Relaxed structures from a DFT study of interstitial N in HfZrO4 (Pc); polar orthorhombic phase, Hf and Zr in alternate (001) planes, at a 3-fold site of O

They can include metastable forms, forms that only their symmetry keeps from distorting, and reference structures, such as a clean host or a free molecule. Many lattices were held, and may come from another functional. Learned potentials proposed many of the starting structures, and made any amorphous part.

A supercell with the defect (16 Hf, 1 N, 64 O and 16 Zr atoms, net moment 1 μB), relaxed in r2SCAN:
97
Lattice="10.5309 0 -0.0159 -0.0154 5.0511 10.1562 5.2654 -10.1022 -0.008" pbc="T T T"
Hf 10.715 -8.911 0.008
Hf 8.074 -6.238 -0.012
Hf 10.733 -3.879 -0.004
Hf 2.781 -1.154 0.017
Hf 8.096 -1.185 0.016
O 11.956 -5.25 1.245
O 4.054 -4.848 1.244
O 6.679 -0.203 1.238
O 9.327 0.178 1.249
O 6.667 -5.266 1.253
O 9.311 -4.854 1.251
O 1.405 -0.179 1.272
O 4.033 0.209 1.25
O 11.208 -7.964 1.812
O 5.931 -7.942 1.826
O 8.562 -7.213 1.773
O 13.86 -7.219 1.764
O 11.199 -2.901 1.818
O 5.927 -2.946 1.863
O 3.264 -2.152 1.853
O 8.577 -2.141 1.871
Zr 5.096 -6.225 2.535
Zr 10.351 -6.239 2.514
Zr 7.74 -3.881 2.525
Zr 12.997 -3.882 2.528
Zr 5.08 -1.227 2.469
Zr 10.375 -1.187 2.548
Zr 2.458 1.203 2.536
Zr 7.762 1.171 2.494
O 6.525 -0.287 3.742
O 6.495 -5.258 3.813
O 11.737 -5.263 3.815
O 3.837 -4.877 3.816
O 9.129 -4.874 3.808
O 1.219 -0.187 3.824
O 3.829 0.127 3.752
O 9.123 0.196 3.814
O 9.708 -7.318 4.213
O 12.427 -7.928 4.257
O 15.046 -7.237 4.368
O 7.198 -2.898 4.401
O 12.428 -2.87 4.356
O 4.542 -2.195 4.363
O 9.813 -2.175 4.398
O 1.889 2.185 4.396
Hf 5.404 1.072 4.845
Hf 8.076 -6.225 5.08
Hf 13.288 -6.243 5.063
Hf 5.432 -3.887 5.06
Hf 10.7 -3.887 5.072
Hf 2.792 -1.184 5.061
Hf 8.066 -1.178 5.069
Hf 10.691 1.175 5.06
O 6.655 -5.239 6.331
O 11.972 -5.162 6.34
O 14.578 -4.87 6.32
O 9.272 -4.812 6.32
O 11.95 -0.187 6.319
O 6.677 -0.066 6.294
O 4.062 0.23 6.277
O 9.329 0.18 6.339
N 5.69 2.495 6.381
O 5.933 -2.852 6.87
O 11.199 -2.887 6.902
O 3.311 -2.128 6.891
O 8.546 -2.113 6.93
O 11.169 2.153 6.899
O 8.488 2.876 6.908
O 3.258 2.941 6.97
Zr 15.622 -6.225 7.596
Zr 7.697 -3.843 7.59
Zr 13.026 -3.844 7.611
Zr 10.396 -1.192 7.608
Zr 5.109 -1.126 7.577
Zr 2.459 1.197 7.601
O 5.89 2.065 7.644
Zr 10.316 -6.099 7.725
Zr 7.845 1.115 7.676
O 6.467 -5.235 8.882
O 11.782 -5.226 8.905
O 14.389 -4.859 8.882
O 9.085 -4.806 8.894
O 6.536 -0.241 8.883
O 11.779 -0.184 8.878
O 3.884 0.23 8.866
O 9.173 0.177 8.904
O 12.437 -2.846 9.443
O 4.537 -2.171 9.408
O 9.816 2.86 9.435
O 7.161 -2.88 9.455
O 9.813 -2.176 9.451
O 1.916 2.185 9.465
O 7.281 2.091 9.637
O 4.555 2.964 9.632
Hf 5.418 -3.864 10.143
Hf 13.35 -1.152 10.118
Hf 5.456 1.181 10.139

A supercell with the defect (16 Hf, 1 N, 64 O and 16 Zr atoms, net moment 1 μB), relaxed in HSE06:
97
Lattice="10.5309 0 -0.0159 -0.0154 5.0511 10.1562 5.2654 -10.1022 -0.008" pbc="T T T"
Hf 5.433 -8.911 -0.003
Hf 10.714 -8.907 0.018
Hf 8.071 -6.244 -0.002
Hf 5.473 -3.868 -0.005
Hf 10.73 -3.875 0.008
Hf 2.782 -1.162 0.03
Hf 8.096 -1.193 0.027
O 6.695 -0.191 1.244
O 6.682 -5.254 1.263
O 11.968 -5.236 1.252
O 4.067 -4.862 1.252
O 9.323 -4.868 1.262
O 1.42 -0.165 1.281
O 4.051 0.191 1.258
O 9.34 0.166 1.259
O 5.946 -7.925 1.813
O 11.223 -7.946 1.796
O 8.578 -7.234 1.758
O 13.874 -7.235 1.75
O 5.942 -2.928 1.848
O 11.212 -2.882 1.806
O 3.281 -2.17 1.842
O 8.592 -2.159 1.858
Zr 5.093 -6.227 2.544
Zr 10.35 -6.244 2.525
Zr 7.739 -3.881 2.537
Zr 12.992 -3.878 2.538
Zr 5.081 -1.231 2.484
Zr 2.456 1.207 2.546
Zr 7.762 1.173 2.501
Zr 10.373 -1.188 2.562
O 6.511 -0.273 3.745
O 11.723 -5.251 3.817
O 6.478 -5.243 3.816
O 3.822 -4.887 3.817
O 9.114 -4.888 3.813
O 1.207 -0.174 3.83
O 3.819 0.122 3.759
O 9.11 0.184 3.819
O 12.416 -7.918 4.241
O 9.698 -7.329 4.2
O 15.037 -7.248 4.349
O 12.419 -2.857 4.339
O 4.533 -2.205 4.349
O 7.143 -7.904 4.371
O 7.188 -2.885 4.384
O 9.804 -2.186 4.383
Hf 5.398 1.076 4.853
Hf 8.072 -6.229 5.091
Hf 13.288 -6.248 5.067
Hf 5.432 -3.881 5.071
Hf 10.701 -3.883 5.083
Hf 2.792 -1.188 5.073
Hf 8.066 -1.182 5.078
Hf 10.69 1.181 5.07
O 6.667 -5.224 6.339
O 11.988 -5.148 6.341
O 14.59 -4.882 6.328
O 9.281 -4.819 6.329
O 11.963 -0.173 6.329
O 6.69 -0.054 6.3
O 4.075 0.215 6.284
O 9.342 0.17 6.35
N 5.688 2.515 6.373
O 11.214 -2.868 6.886
O 5.948 -2.835 6.858
O 3.324 -2.147 6.878
O 8.559 -2.13 6.917
O 0.648 2.171 6.903
O 8.5 2.858 6.89
O 3.258 2.927 6.959
Zr 15.618 -6.225 7.606
Zr 7.697 -3.84 7.601
Zr 13.022 -3.843 7.621
Zr 10.395 -1.196 7.62
Zr 5.106 -1.132 7.586
Zr 2.452 1.203 7.616
O 5.915 2.094 7.615
Zr 10.305 -6.104 7.734
Zr 7.847 1.115 7.685
O 6.451 -5.224 8.887
O 11.761 -5.212 8.906
O 14.373 -4.871 8.886
O 9.067 -4.823 8.899
O 6.524 -0.228 8.886
O 11.764 -0.173 8.883
O 3.872 0.219 8.868
O 9.161 0.164 8.911
O 7.151 -2.869 9.439
O 12.428 -2.833 9.426
O 4.529 -2.183 9.394
O 9.802 -2.191 9.432
O 9.806 2.847 9.418
O 1.903 2.195 9.453
O 7.271 2.101 9.619
O 4.541 2.945 9.604
Hf 13.35 -1.156 10.127

A supercell with the defect (16 Hf, 1 N, 64 O and 16 Zr atoms, net moment 1 μB), relaxed in PBEsol:
97
Lattice="10.5309 0 -0.0159 -0.0154 5.0511 10.1562 5.2654 -10.1022 -0.008" pbc="T T T"
Hf 10.715 -8.911 0.008
Hf 8.074 -6.239 -0.012
Hf 10.734 -3.879 -0.003
Hf 2.783 -1.156 0.015
Hf 8.096 -1.186 0.016
O 6.68 -0.203 1.247
O 6.669 -5.265 1.263
O 11.957 -5.25 1.253
O 4.056 -4.851 1.254
O 9.311 -4.856 1.259
O 1.406 -0.179 1.279
O 4.034 0.205 1.258
O 9.328 0.175 1.257
O 11.212 -7.96 1.811
O 5.936 -7.939 1.821
O 8.568 -7.22 1.77
O 13.865 -7.226 1.759
O 11.205 -2.897 1.815
O 3.271 -2.161 1.845
O 5.934 -2.94 1.857
O 8.583 -2.148 1.866
Zr 5.093 -6.227 2.536
Zr 10.347 -6.238 2.514
Zr 7.737 -3.883 2.526
Zr 12.995 -3.884 2.529
Zr 5.076 -1.226 2.471
Zr 10.372 -1.186 2.546
Zr 2.455 1.2 2.534
Zr 7.759 1.167 2.493
O 6.525 -0.291 3.747
O 6.492 -5.259 3.817
O 11.733 -5.264 3.819
O 3.833 -4.879 3.821
O 9.126 -4.876 3.811
O 1.217 -0.188 3.827
O 3.825 0.127 3.755
O 9.12 0.194 3.818
O 9.709 -7.314 4.212
O 12.428 -7.932 4.252
O 12.428 -2.872 4.35
O 15.044 -7.237 4.361
O 7.197 -2.901 4.395
O 4.54 -2.195 4.354
O 9.811 -2.175 4.39
O 1.89 2.184 4.387
Hf 5.405 1.075 4.847
Hf 8.076 -6.226 5.081
Hf 13.285 -6.247 5.065
Hf 5.431 -3.888 5.059
Hf 10.7 -3.887 5.07
Hf 2.792 -1.185 5.061
Hf 8.066 -1.179 5.069
Hf 10.692 1.174 5.058
O 6.652 -5.239 6.339
O 11.969 -5.162 6.349
O 14.575 -4.87 6.329
O 9.265 -4.806 6.325
O 11.95 -0.186 6.327
O 6.676 -0.06 6.303
O 4.062 0.23 6.285
O 9.331 0.178 6.346
N 5.687 2.506 6.375
O 11.204 -2.883 6.897
O 5.937 -2.845 6.864
O 3.315 -2.132 6.888
O 8.55 -2.116 6.929
O 11.176 2.158 6.894
O 8.498 2.871 6.905
O 3.261 2.938 6.968
Zr 15.619 -6.224 7.595
Zr 7.69 -3.844 7.589
Zr 13.023 -3.844 7.612
Zr 10.393 -1.192 7.608
Zr 5.105 -1.124 7.577
Zr 2.456 1.196 7.602
O 5.913 2.09 7.634
Zr 10.311 -6.091 7.722
Zr 7.847 1.113 7.677
O 6.463 -5.235 8.886
O 11.779 -5.224 8.91
O 14.386 -4.86 8.886
O 9.079 -4.804 8.898
O 6.531 -0.237 8.887
O 11.776 -0.185 8.882
O 3.882 0.231 8.87
O 9.172 0.175 8.91
O 7.159 -2.88 9.447
O 12.437 -2.847 9.438
O 4.537 -2.17 9.4
O 9.813 -2.176 9.444
O 9.816 2.86 9.428
O 1.915 2.183 9.458
O 7.281 2.089 9.627
O 4.554 2.961 9.615
Hf 5.418 -3.864 10.142
Hf 13.352 -1.152 10.118
Hf 5.457 1.18 10.142

A supercell with the defect (16 Hf, 1 N, 64 O and 16 Zr atoms, net moment 1 μB), relaxed in RPBE:
97
Lattice="10.5309 0 -0.0159 -0.0154 5.0511 10.1562 5.2654 -10.1022 -0.008" pbc="T T T"
Hf 10.714 -8.913 -0.002
Hf 10.735 -3.878 -0.013
Hf 2.78 -1.152 0.006
Hf 8.095 -1.186 0.004
O 6.65 -5.28 1.248
O 11.941 -5.265 1.242
O 4.038 -4.836 1.243
O 9.296 -4.842 1.245
O 6.662 -0.218 1.235
O 4.014 0.224 1.247
O 9.312 0.187 1.243
O 1.388 -0.193 1.266
O 5.916 -7.955 1.846
O 11.196 -7.978 1.832
O 8.549 -7.201 1.79
O 13.849 -7.209 1.782
O 11.186 -2.915 1.84
O 5.915 -2.962 1.889
O 3.251 -2.144 1.872
O 8.563 -2.132 1.891
Zr 5.091 -6.222 2.526
Zr 10.348 -6.235 2.498
Zr 7.737 -3.888 2.514
Zr 12.993 -3.888 2.518
Zr 5.076 -1.224 2.457
Zr 10.369 -1.184 2.536
Zr 2.453 1.197 2.522
Zr 7.758 1.166 2.481
O 6.536 -0.306 3.732
O 3.834 0.137 3.739
O 6.508 -5.277 3.804
O 11.746 -5.281 3.806
O 3.846 -4.864 3.808
O 9.141 -4.859 3.797
O 1.227 -0.203 3.813
O 9.132 0.209 3.802
O 9.726 -7.298 4.22
O 12.451 -7.95 4.268
O 15.065 -7.215 4.386
O 7.218 -2.923 4.417
O 12.449 -2.894 4.373
O 4.562 -2.173 4.378
O 9.833 -2.154 4.412
O 1.912 2.161 4.412
Hf 5.41 1.074 4.834
Hf 5.432 -3.89 5.048
Hf 10.693 1.173 5.048
Hf 8.08 -6.226 5.072
Hf 13.287 -6.245 5.059
Hf 10.7 -3.889 5.061
Hf 2.793 -1.183 5.051
Hf 8.066 -1.18 5.059
O 6.64 -5.253 6.327
O 11.956 -5.172 6.342
O 14.562 -4.857 6.317
O 9.258 -4.801 6.315
O 11.935 -0.2 6.315
O 6.662 -0.078 6.291
O 4.047 0.247 6.273
O 9.315 0.192 6.33
N 5.689 2.495 6.382
O 5.921 -2.862 6.887
O 11.187 -2.901 6.924
O 3.299 -2.113 6.911
O 11.16 2.141 6.918
O 8.48 2.888 6.934
O 8.535 -2.102 6.951
O 3.25 2.954 6.995
Zr 15.619 -6.222 7.584
Zr 7.692 -3.847 7.577
Zr 13.025 -3.843 7.602
Zr 10.393 -1.188 7.595
Zr 5.107 -1.12 7.564
Zr 2.458 1.193 7.588
Zr 10.319 -6.091 7.715
Zr 7.84 1.111 7.662
O 5.872 2.053 7.653
O 6.478 -5.249 8.87
O 11.797 -5.242 8.897
O 9.095 -4.785 8.885
O 14.399 -4.845 8.871
O 6.541 -0.253 8.872
O 11.788 -0.199 8.866
O 3.892 0.245 8.857
O 9.182 0.192 8.89
O 4.556 -2.151 9.42
O 7.178 -2.9 9.467
O 12.456 -2.869 9.46
O 9.834 -2.153 9.467
O 1.938 2.162 9.48
O 9.837 2.883 9.452
O 7.297 2.07 9.646
O 4.579 2.99 9.656
Hf 5.417 -3.865 10.132
Hf 8.059 -1.187 10.133
Hf 13.351 -1.151 10.108
Hf 5.452 1.18 10.135
